Relaxed crystal structures

HgTaS2 (R-3m), relaxed in r2SCAN+rVV10:
{"group": "R-3m", "cell": {"a": 3.344, "c": 26.53}, "sites": [["Hg", "3a", 0, 0, 0], ["Ta", "3b", 0, 0, 0.5], ["S", "6c", 0, 0, 0.2245]]}

HgTaS2 (P63/mmc), relaxed in r2SCAN+rVV10:
{"group": "P6_3/mmc", "cell": {"a": 3.287, "c": 18.337}, "sites": [["Hg", "2a", 0, 0, 0], ["Ta", "2c", "1/3", "2/3", 0.25], ["S", "4e", 0, 0, 0.1649]]}

CdTaS2 (P63/mmc), relaxed in r2SCAN+rVV10:
{"group": "P6_3/mmc", "cell": {"a": 3.277, "c": 17.369}, "sites": [["Cd", "2a", 0, 0, 0], ["Ta", "2c", "1/3", "2/3", 0.25], ["S", "4e", 0, 0, 0.16]]}

InSn5Ta2S4 (P-6m2), relaxed in r2SCAN+rVV10:
{"group": "P-6m2", "cell": {"a": 3.273, "c": 29.464}, "sites": [["In", "1a", 0, 0, 0], ["Sn", "2g", 0, 0, 0.1036], ["S", "2g", 0, 0, 0.1963], ["Ta", "2h", "1/3", "2/3", 0.2496], ["S", "2g", 0, 0, 0.3029], ["Sn", "2g", 0, 0, 0.3946], ["Sn", "1b", 0, 0, 0.5]]}

In5Sn3Ta4S8 (P3m1), relaxed in r2SCAN+rVV10:
{"group": "P3m1", "cell": {"a": 3.302, "c": 45.986}, "sites": [["Ta", "1a", 0, 0, 0], ["S", "1b", "1/3", "2/3", 0.0339], ["In", "1b", "1/3", "2/3", 0.0935], ["In", "1c", "2/3", "1/3", 0.1562], ["S", "1c", "2/3", "1/3", 0.2156], ["Ta", "1a", 0, 0, 0.2496], ["S", "1c", "2/3", "1/3", 0.2834], ["Sn", "1c", "2/3", "1/3", 0.3428], ["Sn", "1b", "1/3", "2/3", 0.408], ["S", "1b", "1/3", "2/3", 0.4675], ["Ta", "1a", 0, 0, 0.5013], ["S", "1b", "1/3", "2/3", 0.5352], ["In", "1b", "1/3", "2/3", 0.5947], ["In", "1c", "2/3", "1/3", 0.6572], ["S", "1c", "2/3", "1/3", 0.7165], ["Ta", "1a", 0, 0, 0.7505], ["S", "1c", "2/3", "1/3", 0.7843], ["In", "1c", "2/3", "1/3", 0.8434], ["Sn", "1b", "1/3", "2/3", 0.9076], ["S", "1b", "1/3", "2/3", 0.9662]]}

HgTaS2 (P63/mmc), relaxed in r2SCAN+rVV10:
{"group": "P6_3/mmc", "cell": {"a": 3.304, "c": 18.125}, "sites": [["Hg", "2a", 0, 0, 0], ["Ta", "2b", 0, 0, 0.25], ["S", "4f", "1/3", "2/3", 0.164]]}

NaInTa2S4 (R-3m), relaxed in r2SCAN+rVV10:
{"group": "R-3m", "cell": {"a": 3.334, "c": 47.736}, "sites": [["In", "3a", 0, 0, 0], ["Na", "3b", 0, 0, 0.5], ["Ta", "6c", 0, 0, 0.4253], ["S", "6c", 0, 0, 0.0598], ["S", "6c", 0, 0, 0.125]]}

HgTaS2 (Pmc21), relaxed in r2SCAN+rVV10:
{"group": "Pmc2_1", "cell": {"a": 9.051, "b": 3.321, "c": 5.71}, "sites": [["Hg", "2a", 0, 0.0009, 0], ["Ta", "2b", 0.5, 0.2483, 0.2417], ["S", "4c", 0.3284, 0.253, -0.0923]]}

HgTaS2 (Pbcm), relaxed in r2SCAN+rVV10:
{"group": "Pbcm", "cell": {"a": 3.31, "b": 5.736, "c": 18.084}, "sites": [["Hg", "4a", 0, 0, 0], ["Ta", "4d", 0.248, 0.1131, 0.25], ["S", "8e", 0.2534, 0.7793, 0.1641]]}

CdTaS2 (P-6m2), relaxed in rev-vdW-DF2:
{"group": "P-6m2", "cell": {"a": 3.279, "c": 8.804}, "sites": [["Cd", "1a", 0, 0, 0], ["Ta", "1d", "1/3", "2/3", 0.5], ["S", "2g", 0, 0, 0.321]]}

HgTaS2 (Aem2), relaxed in rev-vdW-DF2:
{"group": "Aem2", "cell": {"a": 3.319, "b": 18.405, "c": 5.749}, "sites": [["Hg", "4a", 0, 0, 0], ["Ta", "4c", 0.2483, 0.25, 0.2021], ["S", "8d", 0.2524, 0.1651, 0.8682]]}

HgTaS2 (Pmc21), relaxed in rev-vdW-DF2:
{"group": "Pmc2_1", "cell": {"a": 9.194, "b": 3.318, "c": 5.746}, "sites": [["Hg", "2a", 0, 0.0017, 0], ["Ta", "2b", 0.5, 0.2489, 0.2551], ["S", "4c", 0.3301, 0.2523, -0.0783]]}

HgTaS2 (Pbcm), relaxed in rev-vdW-DF2:
{"group": "Pbcm", "cell": {"a": 3.325, "b": 5.735, "c": 18.409}, "sites": [["Hg", "4c", 0.0017, 0.25, 0], ["Ta", "4d", 0.249, 0.5552, 0.25], ["S", "8e", 0.2525, 0.2213, 0.1652]]}

Hg2Ta2SeS3 (Pc), relaxed in r2SCAN+rVV10:
{"group": "Pc", "cell": {"a": 18.375, "b": 3.35, "c": 5.759, "beta": 92.55}, "sites": [["Hg", "2a", 0, -0.0048, 0], ["Se", "2a", 0.17, 0.253, 0.8636], ["Ta", "2a", 0.2633, 0.248, 0.2109], ["S", "2a", 0.3462, 0.2532, 0.8886], ["Hg", "2a", 0.5083, -0.0006, -0.0213], ["S", "2a", 0.67, 0.2531, 0.0394], ["Ta", "2a", 0.7541, 0.2478, 0.7175], ["S", "2a", 0.8382, 0.2529, 0.0636]]}
